Relaxed structures from a DFT study of interstitial F at the coincidence interface of NiAl(110) with Ta-terminated WC-type TaN(0001)

They can include metastable forms and reference structures, such as a clean host or a free molecule. Learned potentials proposed many of the starting structures, and made any amorphous part.

A periodic cell (Al78FN60Ni78Ta80), relaxed in r2SCAN with the first 66 atoms held:
297
Lattice="-8.5906 8.0993 0 -5.7271 -12.149 0 -0.0582 0.4346 23.472" pbc="T T T"
Ni -6.718 -8.091 0.208
Ni -8.602 -3.862 0.227
Ni -9.191 -7.837 0.317
Ni -6.102 -4.305 0.259
Ni -3.56 -4.176 0.258
Ni -12.082 -3.805 0.308
Ni -11.728 -0.152 0.332
Ni -0.564 -0.095 0.284
Ni -8.913 0.208 0.302
Ni -9.167 4.173 0.252
Ni -5.968 4.305 0.345
Al -4.942 -9.923 0.364
Al -4.818 -6.424 0.356
Al -10.448 -5.653 0.384
Al -2.179 -2.166 0.442
Al -10.343 -2.115 0.378
Al -7.555 -1.764 0.414
Al -1.997 1.885 0.4
Al -10.459 2.085 0.374
Al -7.443 2.376 0.408
Al -7.668 6.096 0.378
Al -4.993 -2.033 0.492
Ni -3.462 -0.178 0.512
Ni -6.156 0.343 0.475
Al -4.598 2.141 0.517
Al -7.687 -6.005 0.758
N -4.347 -6.405 20.047
N -5.057 -9.253 20.054
N -7.192 -7.238 20.104
N -9.377 -5.212 20.108
N -6.496 -4.389 20.088
N -3.619 -3.574 20.053
N -11.529 -3.186 20.069
N -8.662 -2.391 20.101
N -5.774 -1.571 20.094
N -2.891 -0.736 20.09
N -10.801 -0.348 20.075
N -7.946 0.446 20.101
N -5.075 1.257 20.11
N -2.199 2.089 20.079
N -10.095 2.502 20.054
N -7.24 3.281 20.074
N -4.354 4.089 20.077
N -9.35 5.323 20.077
N -6.504 6.116 20.08
N -8.64 8.171 20.066
Ta -6.258 -10.439 21.516
Ta -8.389 -8.433 21.543
Ta -5.473 -7.631 21.539
Ta -10.57 -6.49 21.504
Ta -4.807 -4.744 21.475
Ta -12.706 -4.4 21.525
Ta -6.971 -2.798 21.55
Ta -4.045 -1.955 21.532
Ta -12.017 -1.556 21.528
Ta -1.183 -1.141 21.531
Ta -9.159 -0.771 21.541
Ta -11.3 1.288 21.519
Ta -8.502 2.066 21.524
Ta -5.632 2.887 21.543
Ta -10.563 4.123 21.522
Ta -7.689 4.861 21.549
Ta -7.681 -5.612 21.599
Ta -9.924 -3.611 21.555
Ta -6.274 0.002 21.598
Ta -3.388 0.92 21.597
Ni -3.372 -6.105 2.346
Ni -11.921 -1.975 2.334
Ni -6.29 -10.117 2.401
Al -4.804 -8.121 2.39
Ni -11.875 -5.947 2.375
Al -4.802 -4.054 2.406
Al -13.397 -3.997 2.356
Al -1.962 -4.044 2.366
Al -10.436 -3.926 2.398
Ni -8.957 -1.931 2.424
Al -10.427 0.05 2.369
Al -1.944 -0.017 2.422
Al -7.599 0.129 2.447
Ni -9.013 2.119 2.375
Al -4.742 4.149 2.443
Al -7.596 4.176 2.369
Ni -9.114 6.109 2.372
Al -7.683 -8.073 2.463
Ni -6.153 -6.074 2.531
Al -7.576 -3.969 2.467
Ni -3.453 -2.013 2.501
Ni -6.219 -1.931 2.534
Al -4.796 0.067 2.509
Ni -3.32 2.047 2.511
Ni -6.144 2.141 2.484
Ni -9.123 -5.99 2.577
Ni -6.203 -8.047 4.446
Ni -11.922 -3.969 4.38
Ni -3.358 -3.976 4.41
Al -13.359 -1.976 4.384
Al -10.471 -1.968 4.403
Al -1.907 -1.985 4.431
Ni -11.898 0.034 4.379
Ni -0.477 0.025 4.415
Al -10.49 2.08 4.388
Ni -9.055 4.113 4.356
Ni -6.176 4.095 4.425
Al -7.613 6.133 4.395
Al -7.628 -10.079 4.472
Ni -9.069 -8.027 4.493
Al -10.519 -6.002 4.511
Al -7.627 -6.02 4.511
Al -4.733 -6.039 4.463
Ni -9.045 -3.996 4.478
Ni -6.194 -4.024 4.485
Al -7.627 -1.969 4.508
Al -4.799 -1.969 4.524
Ni -3.346 0.033 4.498
Ni -9.041 0.066 4.453
Ni -6.202 0.082 4.523
Al -7.629 2.099 4.464
Al -4.743 2.085 4.498
Ni -6.178 -10.045 6.424
Al -4.73 -8.038 6.421
Ni -3.313 -5.991 6.449
Al -13.353 -3.993 6.398
Ni -11.913 -1.984 6.405
Al -10.492 0.046 6.43
Al -1.893 0.063 6.448
Al -10.484 4.111 6.391
Al -7.592 4.098 6.401
Ni -9.032 6.128 6.431
Al -7.614 -8.031 6.491
Ni -11.934 -6.008 6.505
Ni -6.174 -6.029 6.515
Al -10.497 -4.01 6.467
Al -7.622 -3.998 6.53
Al -4.782 -3.985 6.465
Ni -9.072 -1.986 6.488
Ni -6.213 -1.964 6.548
Ni -3.31 -1.971 6.48
Al -7.628 0.04 6.514
Al -4.75 0.052 6.546
Ni -9.096 2.077 6.471
Ni -6.137 2.061 6.488
Ni -3.317 2.091 6.506
Al -4.746 4.112 6.508
Ni -9.05 -6.017 6.554
Ni -9.027 4.14 8.301
Ni -12.004 -4.033 8.431
Ni -3.344 -3.959 8.378
Al -13.339 -1.959 8.423
Ni -11.891 0.015 8.428
Ni -0.462 0.102 8.389
Al -7.603 2.034 8.364
Al -7.573 -10.007 8.495
Ni -8.999 -8.021 8.546
Ni -6.117 -7.99 8.457
Al -4.723 -5.981 8.497
Ni -9.096 -4.023 8.54
Al -10.513 -2.048 8.486
Al -4.712 -1.931 8.51
Al -1.829 -1.929 8.482
Ni -9.11 -0.03 8.482
Ni -3.232 0.082 8.525
Al -10.523 2.04 8.511
Ni -6.184 4.072 8.48
Al -7.639 6.09 8.515
Al -10.517 -6.062 8.555
Al -7.594 -5.968 8.569
Ni -6.142 -3.947 8.579
Al -7.656 -2.001 8.557
Ni -6.192 0.04 8.614
Al -4.703 2.073 8.584
F -8.04 2.227 10.203
Al -10.452 4.091 10.191
Al -13.553 -4.037 10.418
Ni -11.987 -2.218 10.449
Ni -6.095 -9.82 10.455
Al -4.58 -7.985 10.46
Al -7.423 -7.798 10.545
Al -10.689 -4.182 10.471
Al -10.573 -0.199 10.535
Al -1.811 0.226 10.53
Ni -6.018 -5.845 10.586
Ni -3.561 -5.768 10.644
Al -7.655 -4.042 10.573
Al -4.663 -3.632 10.562
Ni -9.133 -2.147 10.65
Ni -6.331 -1.881 10.619
Al -4.577 -0.26 10.582
Al -7.749 0.032 10.569
Al -7.37 3.898 10.56
Al -4.662 4.097 10.571
Ni -9.125 -5.981 10.701
Ni -2.828 -1.902 10.727
Ni -3.08 2.246 10.653
Ni -8.915 5.824 10.708
Ni -6.362 6.051 10.677
Ni -5.636 1.747 10.808
Ni -9.87 1.966 11.029
Ta -6.309 -10.523 12.824
Ta -12.012 -1.513 12.837
Ta -10.579 4.109 12.849
Ta -8.505 -8.448 12.914
Ta -5.639 -7.641 12.891
Ta -10.562 -6.399 12.895
Ta -7.692 -5.66 12.891
Ta -4.874 -4.868 12.93
Ta -12.645 -4.395 12.88
Ta -9.785 -3.552 12.899
Ta -6.997 -2.77 12.902
Ta -4.193 -2.004 12.883
Ta -1.256 -1.188 12.887
Ta -9.128 -0.701 12.902
Ta -6.274 0.07 12.901
Ta -3.446 0.865 12.874
Ta -11.303 1.265 12.909
Ta -5.581 2.938 12.943
Ta -8.354 2.1 12.956
Ta -7.692 4.958 12.955
N -5.094 -9.271 14.324
N -3.665 -3.595 14.335
N -11.498 -3.161 14.333
N -2.945 -0.765 14.327
N -2.236 2.07 14.333
N -10.075 2.48 14.349
N -9.376 5.327 14.35
N -8.653 8.15 14.326
N -7.249 -7.244 14.367
N -4.377 -6.433 14.367
N -9.357 -5.201 14.351
N -6.522 -4.406 14.36
N -8.653 -2.352 14.36
N -5.806 -1.565 14.363
N -10.806 -0.342 14.354
N -7.927 0.475 14.383
N -5.08 1.279 14.357
N -7.224 3.319 14.412
N -4.37 4.128 14.388
N -6.492 6.148 14.367
Ta -6.272 -10.476 15.748
Ta -8.422 -8.451 15.783
Ta -5.561 -7.646 15.767
Ta -10.563 -6.411 15.787
Ta -7.706 -5.611 15.784
Ta -4.844 -4.804 15.776
Ta -12.71 -4.385 15.762
Ta -9.847 -3.578 15.774
Ta -6.987 -2.775 15.784
Ta -4.125 -1.968 15.768
Ta -11.999 -1.561 15.753
Ta -1.263 -1.154 15.763
Ta -9.133 -0.746 15.783
Ta -6.268 0.06 15.789
Ta -3.408 0.864 15.771
Ta -11.284 1.273 15.775
Ta -8.419 2.09 15.798
Ta -5.553 2.898 15.801
Ta -10.569 4.109 15.756
Ta -7.703 4.928 15.795
N -5.075 -9.26 17.2
N -7.224 -7.231 17.223
N -4.362 -6.426 17.207
N -9.366 -5.205 17.226
N -6.514 -4.399 17.223
N -3.64 -3.582 17.205
N -11.516 -3.179 17.208
N -8.654 -2.372 17.225
N -5.789 -1.562 17.225
N -2.926 -0.748 17.214
N -10.802 -0.35 17.212
N -7.935 0.458 17.231
N -5.07 1.267 17.232
N -2.21 2.078 17.213
N -10.089 2.492 17.211
N -7.221 3.297 17.235
N -4.358 4.104 17.229
N -9.373 5.327 17.212
N -6.505 6.138 17.22
N -8.652 8.16 17.201
Ta -6.263 -10.466 18.643
Ta -5.549 -7.631 18.65
Ta -4.834 -4.795 18.641
Ta -12.708 -4.397 18.648
Ta -11.993 -1.561 18.646
Ta -11.278 1.276 18.646
Ta -10.559 4.117 18.642
Ta -8.411 -8.448 18.665
Ta -10.56 -6.426 18.661
Ta -7.697 -5.613 18.684
Ta -9.846 -3.591 18.666
Ta -6.985 -2.777 18.671
Ta -4.113 -1.957 18.658
Ta -1.25 -1.148 18.653
Ta -9.131 -0.758 18.666
Ta -6.263 0.052 18.682
Ta -3.399 0.869 18.674
Ta -8.417 2.077 18.664
Ta -5.55 2.881 18.674
Ta -7.698 4.918 18.663

A periodic cell (Al78FN60Ni78Ta80), relaxed in r2SCAN with the first 66 atoms held:
297
Lattice="-8.5906 8.0993 0 -5.7271 -12.149 0 -0.0582 0.4346 23.472" pbc="T T T"
Ni -6.718 -8.091 0.208
Ni -8.602 -3.862 0.227
Ni -9.191 -7.837 0.317
Ni -6.102 -4.305 0.259
Ni -3.56 -4.176 0.258
Ni -12.082 -3.805 0.308
Ni -11.728 -0.152 0.332
Ni -0.564 -0.095 0.284
Ni -8.913 0.208 0.302
Ni -9.167 4.173 0.252
Ni -5.968 4.305 0.345
Al -4.942 -9.923 0.364
Al -4.818 -6.424 0.356
Al -10.448 -5.653 0.384
Al -2.179 -2.166 0.442
Al -10.343 -2.115 0.378
Al -7.555 -1.764 0.414
Al -1.997 1.885 0.4
Al -10.459 2.085 0.374
Al -7.443 2.376 0.408
Al -7.668 6.096 0.378
Al -4.993 -2.033 0.492
Ni -3.462 -0.178 0.512
Ni -6.156 0.343 0.475
Al -4.598 2.141 0.517
Al -7.687 -6.005 0.758
N -4.347 -6.405 20.047
N -5.057 -9.253 20.054
N -7.192 -7.238 20.104
N -9.377 -5.212 20.108
N -6.496 -4.389 20.088
N -3.619 -3.574 20.053
N -11.529 -3.186 20.069
N -8.662 -2.391 20.101
N -5.774 -1.571 20.094
N -2.891 -0.736 20.09
N -10.801 -0.348 20.075
N -7.946 0.446 20.101
N -5.075 1.257 20.11
N -2.199 2.089 20.079
N -10.095 2.502 20.054
N -7.24 3.281 20.074
N -4.354 4.089 20.077
N -9.35 5.323 20.077
N -6.504 6.116 20.08
N -8.64 8.171 20.066
Ta -6.258 -10.439 21.516
Ta -8.389 -8.433 21.543
Ta -5.473 -7.631 21.539
Ta -10.57 -6.49 21.504
Ta -4.807 -4.744 21.475
Ta -12.706 -4.4 21.525
Ta -6.971 -2.798 21.55
Ta -4.045 -1.955 21.532
Ta -12.017 -1.556 21.528
Ta -1.183 -1.141 21.531
Ta -9.159 -0.771 21.541
Ta -11.3 1.288 21.519
Ta -8.502 2.066 21.524
Ta -5.632 2.887 21.543
Ta -10.563 4.123 21.522
Ta -7.689 4.861 21.549
Ta -7.681 -5.612 21.599
Ta -9.924 -3.611 21.555
Ta -6.274 0.002 21.598
Ta -3.388 0.92 21.597
Ni -3.391 -6.1 2.342
Ni -11.941 -1.967 2.335
Ni -6.312 -10.11 2.406
Al -4.831 -8.113 2.392
Ni -11.891 -5.936 2.366
Al -13.417 -3.986 2.35
Al -4.819 -4.049 2.407
Al -1.978 -4.04 2.365
Al -10.46 -3.918 2.388
Ni -8.975 -1.923 2.417
Al -1.962 -0.01 2.427
Al -10.442 0.06 2.367
Al -7.61 0.133 2.444
Ni -9.016 2.127 2.365
Al -7.598 4.183 2.356
Al -4.76 4.151 2.449
Ni -9.127 6.113 2.371
Al -7.709 -8.07 2.471
Ni -6.176 -6.068 2.538
Al -7.595 -3.964 2.461
Ni -3.468 -2.01 2.512
Ni -6.23 -1.928 2.538
Al -4.81 0.069 2.519
Ni -3.343 2.05 2.524
Ni -6.151 2.144 2.484
Ni -9.146 -5.986 2.568
Ni -9.044 4.125 4.323
Al -4.8 -10.05 4.386
Ni -9.095 -3.994 4.448
Ni -3.385 -3.967 4.414
Ni -11.954 -3.945 4.366
Al -1.924 -1.969 4.434
Al -10.504 -1.95 4.394
Ni -0.498 0.048 4.411
Ni -11.922 0.063 4.382
Ni -9.064 0.076 4.447
Al -10.499 2.093 4.371
Ni -6.21 4.105 4.431
Al -7.635 6.15 4.388
Al -7.66 -10.065 4.484
Ni -9.119 -8.025 4.514
Ni -6.241 -8.023 4.461
Al -10.561 -5.997 4.501
Al -7.674 -6.016 4.51
Al -4.765 -6.022 4.463
Ni -6.229 -4.02 4.481
Al -7.674 -1.965 4.492
Al -4.822 -1.966 4.545
Ni -3.372 0.035 4.519
Ni -6.24 0.069 4.535
Al -7.642 2.102 4.458
Al -4.79 2.084 4.523
Al -10.422 4.125 6.314
Ni -6.206 -10.013 6.435
Al -4.764 -8.005 6.417
Ni -3.327 -5.973 6.41
Al -13.38 -3.96 6.399
Al -10.552 -3.993 6.446
Ni -11.941 -1.951 6.399
Al -10.518 0.072 6.422
Al -7.625 4.104 6.432
Ni -9.029 6.16 6.425
Al -7.666 -8.018 6.507
Ni -11.983 -5.991 6.497
Ni -9.146 -6.035 6.546
Ni -6.237 -6.014 6.512
Al -7.722 -4.003 6.494
Al -4.841 -3.964 6.478
Ni -9.13 -1.969 6.482
Ni -6.327 -1.971 6.524
Ni -3.314 -1.954 6.527
Al -7.686 0.053 6.537
Al -4.799 0.067 6.544
Al -1.911 0.089 6.46
Ni -6.234 2.049 6.539
Ni -9.087 2.082 6.454
Ni -3.363 2.103 6.519
Al -4.834 4.1 6.539
Ni -3.161 -4.037 8.157
Ni -12.021 -4.016 8.433
Al -13.362 -1.928 8.43
Al -4.891 -1.886 8.404
Ni -11.933 0.052 8.401
Ni -0.472 0.148 8.403
Ni -9.052 4.097 8.377
Al -7.614 -9.964 8.504
Ni -6.125 -7.947 8.458
Al -4.749 -5.896 8.493
Ni -9.206 -4.016 8.519
Ni -6.373 -3.984 8.493
Al -10.569 -2.012 8.492
Al -1.798 -1.882 8.492
Ni -9.193 0.022 8.524
Ni -3.275 0.089 8.528
Al -10.545 2.045 8.49
Al -7.717 2.036 8.516
Al -7.669 6.099 8.527
Ni -9.097 -8.023 8.558
Al -10.601 -6.08 8.565
Al -7.697 -5.991 8.555
Al -7.747 -1.968 8.591
Ni -6.274 0.073 8.636
Al -4.757 2.073 8.568
Ni -6.305 4.023 8.597
F -4.056 -2.717 9.834
Al -10.545 4.134 10.205
Al -4.608 -7.932 10.428
Al -13.577 -4.04 10.443
Ni -6.091 -9.78 10.473
Al -7.484 -7.83 10.518
Ni -6.105 -5.887 10.537
Al -10.775 -4.242 10.516
Ni -12.005 -2.219 10.463
Al -10.636 -0.112 10.542
Al -1.815 0.388 10.534
Al -7.866 -4.013 10.563
Al -4.671 -0.027 10.573
Al -7.902 0.321 10.595
Ni -6.059 1.922 10.608
Ni -3.249 2.26 10.638
Al -7.746 3.702 10.6
Al -4.794 4.119 10.577
Ni -9.155 -6.024 10.703
Ni -3.58 -5.711 10.703
Al -5.279 -3.705 10.699
Ni -9.244 -2.077 10.666
Ni -6.553 -1.637 10.723
Ni -8.962 5.839 10.71
Ni -6.464 5.945 10.702
Ni -9.684 2.047 10.816
Ni -2.73 -1.621 10.952
Ta -6.261 -10.514 12.84
Ta -11.98 -1.5 12.831
Ta -10.532 4.104 12.843
Ta -8.499 -8.461 12.905
Ta -5.608 -7.632 12.881
Ta -10.55 -6.409 12.902
Ta -7.671 -5.668 12.874
Ta -12.627 -4.387 12.892
Ta -9.778 -3.558 12.902
Ta -6.988 -2.788 12.907
Ta -4.195 -1.996 12.92
Ta -1.213 -1.165 12.902
Ta -9.115 -0.719 12.903
Ta -6.291 0.066 12.901
Ta -3.42 0.831 12.89
Ta -11.237 1.283 12.901
Ta -8.326 2.092 12.906
Ta -5.563 2.903 12.911
Ta -4.799 -4.872 12.951
Ta -7.653 4.97 12.956
N -5.071 -9.265 14.323
N -9.34 -5.206 14.348
N -3.637 -3.591 14.346
N -11.478 -3.161 14.337
N -2.925 -0.772 14.346
N -2.215 2.066 14.332
N -10.047 2.481 14.336
N -8.627 8.16 14.345
N -7.231 -7.246 14.354
N -4.344 -6.445 14.367
N -6.496 -4.416 14.355
N -8.638 -2.36 14.365
N -5.797 -1.566 14.373
N -10.782 -0.34 14.354
N -7.912 0.465 14.378
N -5.062 1.269 14.356
N -7.199 3.315 14.39
N -4.359 4.12 14.374
N -9.344 5.336 14.353
N -6.473 6.147 14.373
Ta -6.256 -10.473 15.754
Ta -8.408 -8.453 15.776
Ta -5.545 -7.647 15.764
Ta -10.547 -6.415 15.786
Ta -7.69 -5.615 15.778
Ta -4.826 -4.808 15.781
Ta -12.693 -4.385 15.768
Ta -9.831 -3.582 15.776
Ta -6.973 -2.782 15.787
Ta -4.11 -1.971 15.78
Ta -11.982 -1.559 15.754
Ta -1.245 -1.154 15.773
Ta -9.117 -0.749 15.783
Ta -6.255 0.057 15.79
Ta -3.394 0.862 15.776
Ta -11.265 1.272 15.771
Ta -8.4 2.088 15.784
Ta -5.539 2.893 15.789
Ta -10.547 4.109 15.754
Ta -7.684 4.925 15.793
N -5.064 -9.258 17.2
N -7.214 -7.233 17.22
N -4.349 -6.428 17.207
N -9.354 -5.207 17.226
N -6.503 -4.403 17.223
N -3.627 -3.585 17.209
N -11.504 -3.179 17.21
N -8.643 -2.374 17.226
N -5.781 -1.564 17.228
N -2.915 -0.749 17.219
N -10.79 -0.35 17.212
N -7.925 0.458 17.229
N -5.062 1.266 17.231
N -2.201 2.078 17.213
N -10.075 2.491 17.207
N -7.21 3.294 17.229
N -4.348 4.1 17.226
N -9.36 5.324 17.213
N -6.493 6.136 17.221
N -8.64 8.161 17.206
Ta -6.257 -10.466 18.644
Ta -5.543 -7.631 18.649
Ta -4.828 -4.797 18.642
Ta -11.987 -1.56 18.646
Ta -11.271 1.276 18.645
Ta -10.552 4.116 18.642
Ta -8.406 -8.448 18.663
Ta -10.554 -6.427 18.66
Ta -7.692 -5.614 18.682
Ta -12.701 -4.398 18.651
Ta -9.84 -3.592 18.667
Ta -6.979 -2.778 18.671
Ta -4.107 -1.958 18.662
Ta -1.244 -1.149 18.656
Ta -9.125 -0.759 18.666
Ta -6.259 0.051 18.682
Ta -3.394 0.869 18.675
Ta -8.411 2.076 18.66
Ta -5.545 2.88 18.671
Ta -7.692 4.916 18.661

A periodic cell (Al78FN60Ni78Ta80), relaxed in r2SCAN with the first 66 atoms held:
297
Lattice="-8.5906 8.0993 0 -5.7271 -12.149 0 -0.0582 0.4346 23.472" pbc="T T T"
Ni -6.718 -8.091 0.208
Ni -8.602 -3.862 0.227
Ni -9.191 -7.837 0.317
Ni -6.102 -4.305 0.259
Ni -3.56 -4.176 0.258
Ni -12.082 -3.805 0.308
Ni -11.728 -0.152 0.332
Ni -0.564 -0.095 0.284
Ni -8.913 0.208 0.302
Ni -9.167 4.173 0.252
Ni -5.968 4.305 0.345
Al -4.942 -9.923 0.364
Al -4.818 -6.424 0.356
Al -10.448 -5.653 0.384
Al -2.179 -2.166 0.442
Al -10.343 -2.115 0.378
Al -7.555 -1.764 0.414
Al -1.997 1.885 0.4
Al -10.459 2.085 0.374
Al -7.443 2.376 0.408
Al -7.668 6.096 0.378
Al -4.993 -2.033 0.492
Ni -3.462 -0.178 0.512
Ni -6.156 0.343 0.475
Al -4.598 2.141 0.517
Al -7.687 -6.005 0.758
N -4.347 -6.405 20.047
N -5.057 -9.253 20.054
N -7.192 -7.238 20.104
N -9.377 -5.212 20.108
N -6.496 -4.389 20.088
N -3.619 -3.574 20.053
N -11.529 -3.186 20.069
N -8.662 -2.391 20.101
N -5.774 -1.571 20.094
N -2.891 -0.736 20.09
N -10.801 -0.348 20.075
N -7.946 0.446 20.101
N -5.075 1.257 20.11
N -2.199 2.089 20.079
N -10.095 2.502 20.054
N -7.24 3.281 20.074
N -4.354 4.089 20.077
N -9.35 5.323 20.077
N -6.504 6.116 20.08
N -8.64 8.171 20.066
Ta -6.258 -10.439 21.516
Ta -8.389 -8.433 21.543
Ta -5.473 -7.631 21.539
Ta -10.57 -6.49 21.504
Ta -4.807 -4.744 21.475
Ta -12.706 -4.4 21.525
Ta -6.971 -2.798 21.55
Ta -4.045 -1.955 21.532
Ta -12.017 -1.556 21.528
Ta -1.183 -1.141 21.531
Ta -9.159 -0.771 21.541
Ta -11.3 1.288 21.519
Ta -8.502 2.066 21.524
Ta -5.632 2.887 21.543
Ta -10.563 4.123 21.522
Ta -7.689 4.861 21.549
Ta -7.681 -5.612 21.599
Ta -9.924 -3.611 21.555
Ta -6.274 0.002 21.598
Ta -3.388 0.92 21.597
Ni -3.367 -6.093 2.343
Ni -11.91 -1.968 2.346
Ni -6.281 -10.1 2.404
Al -4.792 -8.109 2.397
Ni -11.86 -5.929 2.374
Al -13.389 -3.982 2.357
Al -4.788 -4.035 2.411
Al -1.952 -4.03 2.37
Al -10.414 -3.912 2.402
Ni -8.941 -1.913 2.433
Al -1.936 0.001 2.422
Al -10.419 0.062 2.373
Al -7.582 0.147 2.447
Ni -9.003 2.133 2.368
Al -7.581 4.192 2.367
Al -4.72 4.172 2.443
Ni -9.109 6.123 2.38
Al -7.663 -8.054 2.473
Ni -6.142 -6.055 2.531
Al -7.552 -3.946 2.463
Ni -3.439 -1.997 2.51
Ni -6.197 -1.902 2.547
Al -4.776 0.091 2.515
Ni -3.304 2.074 2.517
Ni -6.119 2.161 2.481
Ni -9.095 -5.972 2.585
Ni -11.905 -3.938 4.377
Ni -3.339 -3.945 4.418
Al -1.888 -1.953 4.444
Al -13.344 -1.944 4.396
Al -10.445 -1.936 4.413
Ni -11.885 0.065 4.396
Ni -0.466 0.068 4.408
Al -10.467 2.11 4.378
Al -7.59 2.136 4.442
Ni -9.032 4.145 4.357
Ni -6.144 4.136 4.416
Al -7.596 6.166 4.395
Al -7.606 -10.042 4.488
Ni -9.036 -7.991 4.506
Ni -6.184 -8.014 4.462
Al -10.488 -5.962 4.51
Al -7.596 -5.984 4.526
Al -4.721 -6.007 4.461
Ni -9.005 -3.96 4.477
Ni -6.167 -3.988 4.497
Al -7.593 -1.932 4.523
Al -4.771 -1.932 4.541
Ni -9.011 0.1 4.451
Ni -6.168 0.12 4.531
Ni -3.315 0.07 4.51
Al -4.718 2.122 4.516
Ni -6.154 -10.004 6.449
Ni -3.29 -5.944 6.412
Al -13.335 -3.943 6.396
Ni -11.889 -1.931 6.414
Al -10.458 0.095 6.423
Ni -9.018 2.122 6.412
Al -7.55 4.14 6.398
Al -10.431 4.151 6.397
Ni -8.998 6.159 6.438
Al -7.575 -7.98 6.528
Al -4.706 -7.988 6.452
Ni -6.138 -5.975 6.536
Ni -11.9 -5.942 6.481
Al -10.454 -3.951 6.462
Al -4.745 -3.934 6.487
Ni -9.025 -1.926 6.506
Ni -3.277 -1.928 6.503
Al -7.589 0.088 6.519
Al -1.859 0.108 6.471
Ni -6.136 2.098 6.507
Ni -3.275 2.142 6.531
Al -4.712 4.156 6.504
Ni -9.018 -5.966 6.564
Al -7.58 -3.945 6.551
Ni -6.162 -1.913 6.585
Al -4.706 0.1 6.558
Ni -11.962 -3.931 8.399
Ni -3.273 -3.903 8.386
Al -13.323 -1.868 8.445
Ni -0.415 0.119 8.418
Al -10.479 2.123 8.384
Ni -8.925 4.107 8.355
Ni -6.07 -7.889 8.526
Al -10.501 -6 8.545
Al -4.641 -5.911 8.514
Al -10.444 -1.966 8.476
Al -1.786 -1.87 8.482
Ni -11.826 0.086 8.462
Ni -9.08 0.052 8.48
Al -7.574 2.047 8.481
Ni -6.122 4.094 8.455
Al -7.572 6.157 8.488
Al -7.519 -9.937 8.552
Ni -8.984 -7.965 8.579
Al -7.556 -5.909 8.585
Ni -9.051 -3.973 8.557
Ni -6.082 -3.897 8.626
Al -7.608 -1.955 8.594
Al -4.649 -1.873 8.577
Ni -6.14 0.062 8.594
Ni -3.196 0.155 8.567
Al -4.68 2.112 8.595
Al -10.328 4.239 10.194
Ni -9.145 2.065 10.311
Al -10.699 -4.077 10.444
Al -13.464 -3.814 10.421
Ni -11.875 -2.043 10.387
Al -7.468 3.944 10.395
Al -4.456 -7.855 10.52
Ni -6.021 -9.642 10.561
Al -7.436 -7.676 10.576
Ni -5.826 -5.814 10.617
Ni -3.156 -5.73 10.597
Al -7.598 -4.052 10.596
Al -4.514 -3.651 10.579
Al -10.442 0.018 10.559
Al -4.63 -0.018 10.588
Al -7.731 0.066 10.564
Al -1.752 0.318 10.552
Ni -6.143 1.919 10.597
Al -4.705 4.135 10.573
Ni -8.837 6.154 10.639
Ni -9.233 -5.9 10.706
Ni -9.094 -2.114 10.669
Ni -6.242 -1.851 10.66
Ni -2.817 -1.784 10.746
Ni -3.149 2.265 10.655
Ni -6.315 6.09 10.66
F -9.004 3.732 12.424
Ta -2.36 -3.96 12.83
Ta -12.027 -1.516 12.816
Ta -8.311 1.864 12.805
Ta -6.315 -10.519 12.853
Ta -8.507 -8.474 12.91
Ta -5.677 -7.67 12.901
Ta -10.537 -6.405 12.908
Ta -7.711 -5.678 12.893
Ta -4.968 -4.879 12.93
Ta -12.639 -4.378 12.879
Ta -9.797 -3.578 12.904
Ta -7.019 -2.777 12.925
Ta -4.245 -1.97 12.895
Ta -1.27 -1.183 12.891
Ta -9.153 -0.775 12.93
Ta -6.26 0.036 12.909
Ta -3.418 0.854 12.897
Ta -11.331 1.273 12.884
Ta -5.584 2.902 12.897
Ta -7.559 5.084 12.918
N -5.102 -9.278 14.333
N -11.501 -3.167 14.343
N -2.96 -0.765 14.341
N -10.827 -0.357 14.341
N -10.154 2.461 14.314
N -7.213 3.297 14.338
N -9.399 5.361 14.341
N -8.664 8.148 14.331
N -7.263 -7.256 14.376
N -4.407 -6.451 14.354
N -9.363 -5.211 14.369
N -6.555 -4.41 14.387
N -3.734 -3.581 14.366
N -8.665 -2.374 14.386
N -5.836 -1.574 14.393
N -7.945 0.445 14.363
N -5.082 1.265 14.359
N -2.239 2.067 14.355
N -4.378 4.109 14.373
N -6.485 6.152 14.371
Ta -8.44 2.087 15.741
Ta -10.584 4.106 15.734
Ta -6.279 -10.481 15.76
Ta -8.433 -8.459 15.786
Ta -5.573 -7.653 15.772
Ta -10.569 -6.422 15.79
Ta -7.72 -5.621 15.794
Ta -4.87 -4.813 15.783
Ta -12.716 -4.389 15.765
Ta -9.859 -3.588 15.784
Ta -7.005 -2.782 15.802
Ta -4.146 -1.966 15.783
Ta -12.009 -1.567 15.751
Ta -1.272 -1.159 15.764
Ta -9.148 -0.754 15.788
Ta -6.283 0.056 15.79
Ta -3.42 0.861 15.78
Ta -11.3 1.268 15.759
Ta -5.569 2.889 15.778
Ta -7.718 4.915 15.764
N -5.08 -9.263 17.204
N -7.233 -7.238 17.229
N -4.37 -6.429 17.207
N -9.375 -5.211 17.233
N -6.525 -4.405 17.234
N -3.652 -3.586 17.205
N -11.524 -3.183 17.212
N -8.665 -2.375 17.234
N -5.801 -1.563 17.234
N -2.935 -0.752 17.22
N -10.811 -0.351 17.209
N -7.948 0.463 17.218
N -5.083 1.266 17.23
N -2.218 2.075 17.219
N -10.095 2.489 17.187
N -7.237 3.29 17.207
N -4.37 4.096 17.226
N -9.379 5.318 17.197
N -6.514 6.13 17.213
N -8.656 8.155 17.204
Ta -6.266 -10.469 18.646
Ta -4.838 -4.798 18.643
Ta -12.712 -4.401 18.649
Ta -11.996 -1.562 18.646
Ta -11.281 1.276 18.64
Ta -8.422 2.077 18.647
Ta -10.563 4.114 18.633
Ta -8.417 -8.451 18.667
Ta -5.552 -7.633 18.652
Ta -10.566 -6.431 18.661
Ta -7.702 -5.616 18.688
Ta -9.851 -3.593 18.67
Ta -6.99 -2.778 18.677
Ta -4.118 -1.959 18.662
Ta -1.253 -1.153 18.653
Ta -9.136 -0.757 18.666
Ta -6.27 0.053 18.681
Ta -3.404 0.867 18.676
Ta -5.558 2.879 18.667
Ta -7.703 4.913 18.651
